Relaxed surfaces of LiB2H7 (P4122)

Miller indices refer to the conventional cell with roughly a = 4.2 Å, c = 19.6 Å. A slab's termination, or an adsorbate's site, needn't be the most stable one. Unless it was free, the lattice is the bulk crystal's, which may come from another functional.

A (102) slab (24 B, 84 H and 12 Li atoms), relaxed in r2SCAN with the first 40 atoms held:
120
Lattice="4.2085 0 0 0 21.7283 0 0 0 25.1097" pbc="T T F"
H 2.538 5.497 10.91
H 0.012 20.978 11.017
H 0.591 10.623 11.22
Li 2.384 20.07 11.327
H 1.177 15.925 11.531
H 2.876 10.581 11.738
H 1.67 18.346 11.744
Li 1.824 8.989 11.843
H 0 0.811 11.912
H 1.187 4.331 11.851
H 3.022 15.186 11.874
B 2.144 5.068 11.964
B 4.014 10.441 12.106
H 3.618 12.906 12.179
B 0.194 21.274 12.18
B 2.064 15.782 12.322
H 4.196 2.544 12.401
H 3.032 7.344 12.49
H 1.332 21.109 12.538
H 3.032 4.603 12.62
H 1.407 5.973 12.555
H 1.332 12.566 12.572
H 2.801 16.837 12.555
H 4.196 9.403 12.709
B 2.064 17.893 12.788
B 0.194 12.401 12.93
H 3.618 20.769 12.93
B 4.014 1.506 13.003
B 2.144 6.878 13.146
H 0 11.135 13.198
H 3.022 18.489 13.236
Li 1.824 2.958 13.267
H 1.187 7.616 13.258
H 2.876 1.365 13.372
H 1.67 15.329 13.366
H 1.177 17.75 13.579
Li 2.384 13.605 13.783
H 0.591 1.324 13.89
H 0.012 12.697 14.093
H 2.538 6.449 14.2
H 3.745 0.73 7.049
H 1.384 1.395 7.212
H 0.536 6.934 7.468
H 0.631 11.896 7.507
H 1.14 17.652 7.616
H 2.882 12.07 7.678
B 0.36 1.177 7.811
H 1.832 20.079 7.818
H 0.001 2.425 7.926
H 3.915 14.393 7.966
Li 2.481 0.101 8.272
H 2.468 8.69 8.317
B 3.912 11.895 8.273
H 2.815 16.77 8.278
H 2.119 6.112 8.432
B 1.022 6.608 8.508
Li 1.82 10.65 8.451
B 1.865 17.477 8.544
H 3.215 3.751 8.626
H 0.509 0.53 8.819
H 2.717 18.488 8.777
B 2.078 19.602 8.903
H 3.895 10.91 8.994
B 0.172 13.933 8.963
H 1.381 13.909 9
B 3.706 2.742 9.093
H 0.248 5.975 9.209
H 0.907 7.639 9.319
H 3.998 12.707 9.283
B 1.934 8.414 9.362
H 3.039 20.181 9.406
H 2.886 1.994 9.563
Li 1.52 4.6 9.565
H 1.3 17.177 9.571
H 1.13 19.612 9.636
H 1.251 9.332 9.782
Li 2.274 15.47 9.777
H 0.414 2.942 9.853
H 3.913 14.357 10.001
H 2.711 8.017 10.195
H 2.711 3.93 14.914
H 3.913 19.318 15.108
H 1.251 2.615 15.327
H 0.414 9.005 15.256
Li 2.274 18.205 15.333
Li 1.52 7.347 15.545
H 2.886 9.953 15.547
H 1.13 14.063 15.474
H 1.3 16.498 15.539
B 1.934 3.533 15.747
H 3.039 13.494 15.703
H 0.907 4.308 15.791
H 3.998 20.968 15.827
H 0.248 5.972 15.901
B 3.706 9.205 16.017
H 3.895 1.037 16.116
B 0.172 19.742 16.146
H 1.381 19.766 16.11
B 2.078 14.073 16.207
H 0.509 11.417 16.29
H 2.717 15.187 16.333
H 3.215 8.196 16.484
B 1.022 5.339 16.601
B 1.865 16.198 16.565
Li 1.82 1.296 16.659
H 2.119 5.834 16.678
B 3.912 0.051 16.836
H 2.468 3.256 16.792
Li 2.481 11.846 16.838
H 2.815 16.905 16.832
H 3.915 19.282 17.144
H 0.001 9.522 17.184
B 0.36 10.77 17.299
H 1.832 13.596 17.291
H 2.882 21.605 17.432
H 1.14 16.023 17.494
H 0.631 0.051 17.602
H 0.536 5.013 17.641
H 1.384 10.551 17.898
H 3.745 11.217 18.061

A (114) slab (40 B, 140 H and 20 Li atoms), relaxed in r2SCAN with the first 76 atoms held:
200
Lattice="5.9517 0 0 0 23.3016 0 0 0 27.5397" pbc="T T F"
H 4.702 1.677 11.502
H 3.806 5.153 11.574
H 3.971 8.863 11.635
Li 2.976 11.826 11.552
H 4.957 14.689 11.635
B 4.573 15.939 11.612
H 3.39 16.127 11.639
H 5.104 22.638 11.559
H 5.099 19.203 11.735
B 4.298 21.736 11.661
B 4.629 9.973 11.849
B 4.355 4.119 11.897
H 5.537 4.233 12.049
H 0.853 7.308 12.147
H 1.25 12.904 12.214
H 0.848 0.57 12.292
H 5.713 9.716 12.307
H 2.145 18.037 12.307
H 2.737 1.169 12.674
H 3.824 10.315 12.689
H 5.121 16.15 12.674
H 3.829 3.577 12.835
H 4.226 21.282 12.767
H 2.561 6.652 12.932
B 1.653 0.911 13.133
B 1.379 6.766 13.084
H 2.123 14.983 13.246
H 0.995 2.021 13.346
B 1.322 12.451 13.321
H 0.414 18.059 13.342
H 1.981 19.498 13.346
H 0.83 5.732 13.407
H 2.128 11.549 13.422
B 1.597 18.247 13.369
Li 0 22.361 13.43
H 1.726 9.208 13.48
Li 2.58 4.682 13.77
H 0.239 12.171 13.766
Li 3.372 16.333 13.77
H 0.239 20.495 13.774
H 1.726 0.157 14.06
H 0.83 3.632 14.132
Li 0 10.305 14.11
H 2.128 21.118 14.117
H 0.995 7.343 14.194
H 1.981 13.169 14.194
B 1.597 14.419 14.171
H 0.414 14.607 14.198
B 1.322 20.215 14.219
H 2.123 17.683 14.294
B 1.653 8.453 14.407
B 1.379 2.599 14.455
H 2.561 2.712 14.607
H 3.829 5.788 14.705
H 4.226 11.384 14.773
H 2.737 8.196 14.865
H 5.121 16.517 14.865
H 3.824 22.351 14.85
H 0.848 8.795 15.248
H 2.145 14.629 15.233
H 5.713 22.95 15.232
H 1.25 19.762 15.325
H 0.853 2.057 15.393
H 5.537 5.132 15.491
B 4.355 5.245 15.643
B 4.629 22.693 15.691
H 5.099 13.463 15.804
H 3.971 0.501 15.904
B 4.298 10.93 15.879
H 3.39 16.539 15.9
B 4.573 16.727 15.927
H 4.957 17.977 15.904
H 3.806 4.212 15.966
H 4.702 7.688 16.038
H 5.104 10.028 15.981
Li 2.976 20.84 15.988
H 1.51 4.624 6.735
H 1.066 21.35 7.274
H 5.903 3.634 7.53
H 0.327 10.11 7.516
B 1.056 4.125 7.717
H 2.252 9.571 7.884
H 2.928 21.04 7.98
H 0.482 15.28 8.148
H 1.723 18.347 8.087
B 1.781 21.377 8.227
H 1.815 3.389 8.303
B 1.136 9.746 8.312
H 2.437 14.869 8.342
H 1.576 12.274 8.35
H 2.184 22.632 8.392
H 0.537 5.087 8.451
H 2.066 16.592 8.463
Li 0.38 2.127 8.613
H 0.289 0.16 8.713
B 1.494 15.472 8.783
H 2.084 1.058 8.927
H 2.478 5.785 8.968
H 0.715 8.814 8.972
B 1.452 17.596 9.002
B 1.418 0.054 9.131
Li 2.334 7.891 9.051
H 0.267 17.581 9.163
Li 2.821 19.525 9.188
H 1.337 20.852 9.222
B 1.346 5.589 9.327
B 1.745 11.6 9.332
Li 0.364 13.616 9.342
H 0.701 6.619 9.392
H 1.072 10.501 9.388
H 3.97 8.855 9.537
H 4.071 2.103 9.627
H 2.91 11.4 9.562
H 4.432 14.304 9.632
H 4.813 19.516 9.735
H 1.365 15.267 9.973
H 2.086 17.845 10.014
H 5.878 2.717 10.307
H 1.289 4.941 10.347
H 1.152 12.032 10.305
H 1.428 23.034 10.285
H 5.307 7.788 10.523
B 4.192 8.219 10.533
B 4.74 2.443 10.585
H 5.07 16.493 10.672
H 4.018 3.524 10.772
H 3.35 7.388 10.801
B 4.371 13.914 10.766
H 4.917 21.002 10.779
Li 3.096 0.581 10.909
H 4.704 10.712 10.912
B 4.473 19.768 10.874
H 5.146 13.019 11.022
H 3.242 13.689 11.108
H 3.294 19.641 11.06
Li 5.726 6.05 11.215
H 3.209 22.038 11.243
Li 0.393 17.702 11.252
Li 5.726 3.315 16.325
H 3.209 10.628 16.296
Li 0.393 14.964 16.287
H 3.242 18.977 16.432
H 3.294 13.025 16.479
H 5.146 19.648 16.517
Li 3.096 8.784 16.631
H 4.704 21.954 16.627
H 3.35 1.976 16.739
B 4.473 12.898 16.666
H 4.018 5.84 16.768
H 4.917 11.664 16.76
B 4.371 18.752 16.774
H 5.07 16.173 16.867
B 4.192 1.146 17.007
H 5.307 1.577 17.016
B 4.74 6.922 16.955
H 1.289 4.424 17.192
H 5.878 6.648 17.232
H 1.152 20.634 17.234
H 1.428 9.632 17.254
H 2.086 14.821 17.526
H 1.365 17.399 17.567
H 4.813 13.15 17.805
H 4.071 7.262 17.913
H 4.432 18.362 17.907
H 3.97 0.51 18.002
H 2.91 21.266 17.978
H 0.701 2.746 18.148
B 1.346 3.776 18.212
Li 0.364 19.05 18.198
B 1.745 21.066 18.208
H 1.072 22.165 18.151
H 1.337 11.814 18.318
B 1.418 9.311 18.408
Li 2.821 13.141 18.352
H 0.267 15.085 18.377
Li 2.334 1.473 18.489
B 1.452 15.07 18.537
H 0.715 0.55 18.568
H 2.478 3.579 18.572
H 2.084 8.306 18.613
H 0.289 9.204 18.827
B 1.494 17.194 18.757
Li 0.38 7.237 18.926
H 0.537 4.277 19.089
H 2.184 10.035 19.148
H 2.066 16.074 19.076
H 1.815 5.976 19.236
H 2.437 17.797 19.198
H 1.576 20.392 19.19
B 1.136 22.92 19.227
B 1.781 11.289 19.312
H 0.482 17.386 19.392
H 1.723 14.319 19.453
H 2.928 11.626 19.56
H 2.252 23.095 19.656
B 1.056 5.24 19.823
H 5.903 5.731 20.01
H 0.327 22.556 20.023
H 1.066 11.316 20.265
H 1.51 4.741 20.805

A (100) slab (24 B, 84 H and 12 Li atoms), relaxed in r2SCAN with the first 62 atoms held:
120
Lattice="4.2085 0 0 0 20.0318 0 0 0 28.5405" pbc="T T F"
H 0.591 13.785 11.238
H 3.618 16.262 11.238
H 2.538 11.092 11.394
H 1.67 18.956 11.394
H 0 5.008 11.469
H 2.876 13.948 11.732
H 1.332 16.1 11.732
Li 2.384 2.504 11.886
Li 1.824 7.512 11.886
B 4.014 13.961 12.126
B 0.194 16.087 12.126
B 0.194 3.945 12.206
B 4.014 6.071 12.206
Li 1.824 12.52 12.446
Li 2.384 17.528 12.446
H 1.332 3.932 12.6
H 2.876 6.084 12.6
H 1.67 1.076 12.938
H 2.538 8.94 12.938
H 0 15.024 12.863
H 3.618 3.77 13.093
H 0.591 6.246 13.093
H 4.196 13.237 13.083
H 0.012 16.81 13.083
H 3.032 11.254 13.68
H 1.177 18.793 13.68
B 2.064 1.063 14.076
B 2.144 8.953 14.076
H 2.801 0 14.27
H 3.022 1.787 14.258
H 1.187 8.229 14.258
H 1.407 10.016 14.27
H 1.187 11.803 14.283
H 3.022 18.245 14.283
B 2.144 11.079 14.464
B 2.064 18.969 14.464
H 1.177 1.238 14.861
H 3.032 8.778 14.861
H 0.591 13.785 15.447
H 3.618 16.262 15.447
H 0.012 3.221 15.457
H 4.196 6.795 15.457
H 2.538 11.092 15.602
H 1.67 18.956 15.602
H 0 5.008 15.677
H 2.876 13.948 15.94
H 1.332 16.1 15.94
Li 2.384 2.504 16.095
Li 1.824 7.512 16.095
B 4.014 13.961 16.335
B 0.194 16.087 16.335
B 0.194 3.945 16.414
B 4.014 6.071 16.414
Li 1.824 12.52 16.654
Li 2.384 17.528 16.654
H 1.332 3.932 16.808
H 2.876 6.084 16.808
H 1.67 1.076 17.147
H 2.538 8.94 17.147
H 0 15.024 17.072
H 3.618 3.77 17.302
H 0.591 6.246 17.302
H 0.748 13.632 7.299
H 3.46 16.415 7.299
H 2.993 13.929 7.393
H 1.215 16.118 7.393
B 4.028 13.925 8.003
B 0.18 16.122 8.003
H 2.246 1.139 8.71
H 1.962 8.876 8.71
Li 1.948 12.745 8.67
H 0 15.024 8.688
Li 2.26 17.303 8.67
H 3.986 13.285 9.032
H 0.223 16.762 9.032
H 2.876 11.2 9.43
H 1.333 18.848 9.43
B 2.329 1.053 9.899
B 1.88 8.963 9.899
H 1.232 10.089 10.192
H 1.141 11.89 10.199
H 3.068 18.157 10.199
H 2.976 19.959 10.192
H 3.275 1.663 10.341
H 0.934 8.353 10.341
B 2.044 11.075 10.297
B 2.165 18.973 10.297
H 1.309 1.23 10.508
H 2.9 8.786 10.508
H 0.021 3.229 11.245
H 4.187 6.787 11.245
H 4.187 13.245 17.296
H 0.021 16.803 17.296
H 2.9 11.246 18.033
H 1.309 18.802 18.033
B 2.165 1.059 18.244
B 2.044 8.957 18.244
H 0.934 11.679 18.2
H 3.275 18.369 18.2
H 2.976 0.073 18.349
H 3.068 1.875 18.341
H 1.141 8.141 18.341
H 1.232 9.943 18.349
B 1.88 11.069 18.642
B 2.329 18.979 18.642
H 1.333 1.184 19.11
H 2.876 8.832 19.11
H 0.223 3.27 19.508
H 3.986 6.746 19.508
H 1.962 11.155 19.83
H 2.246 18.892 19.83
Li 2.26 2.729 19.871
H 0 5.008 19.853
Li 1.948 7.287 19.871
B 0.18 3.91 20.538
B 4.028 6.106 20.538
H 1.215 3.913 21.147
H 2.993 6.102 21.147
H 3.46 3.617 21.241
H 0.748 6.399 21.241
